Relaxed surfaces of BeN2Ti (P-3m1)

Miller indices refer to the conventional cell with roughly a = 3.0 Å, c = 9.6 Å. A slab's termination, or an adsorbate's site, needn't be the most stable one. Unless it was free, the lattice is the bulk crystal's, which may come from another functional.

A (0001) slab (4 Be, 8 N and 4 Ti atoms), relaxed in r2SCAN+rVV10:
16
Lattice="3.0085 0 0 -1.5043 2.6055 0 0 0 31.2947" pbc="T T F"
N 0 1.737 7.342
Ti 0 0 8.071
N 1.504 0.868 9.686
Be 0 1.737 10.116
Be 1.504 0.868 11.446
N 0 1.737 11.876
Ti 0 0 13.488
N 1.504 0.868 14.217
N 0 1.737 17.078
Ti 0 0 17.806
N 1.504 0.868 19.419
Be 0 1.737 19.848
Be 1.504 0.868 21.178
N 0 1.737 21.609
Ti 0 0 23.224
N 1.504 0.868 23.952

A (0001) slab (6 Be, 12 N and 6 Ti atoms), relaxed in r2SCAN+rVV10 with the first 8 atoms held:
24
Lattice="3.0085 0 0 -1.5043 2.6055 0 0 0 41.0185" pbc="T T F"
N 0 1.737 17.074
Ti 0 0 17.802
N 1.504 0.868 19.415
Be 0 1.737 19.845
Be 1.504 0.868 21.174
N 0 1.737 21.604
Ti 0 0 23.216
N 1.504 0.868 23.945
N 0 1.737 7.342
Ti 0 0 8.071
N 1.504 0.868 9.686
Be 0 1.737 10.116
Be 1.504 0.868 11.446
N 0 1.737 11.876
Ti 0 0 13.488
N 1.504 0.868 14.217
N 0 1.737 26.802
Ti 0 0 27.53
N 1.504 0.868 29.143
Be 0 1.737 29.572
Be 1.504 0.868 30.902
N 0 1.737 31.333
Ti 0 0 32.948
N 1.504 0.868 33.676
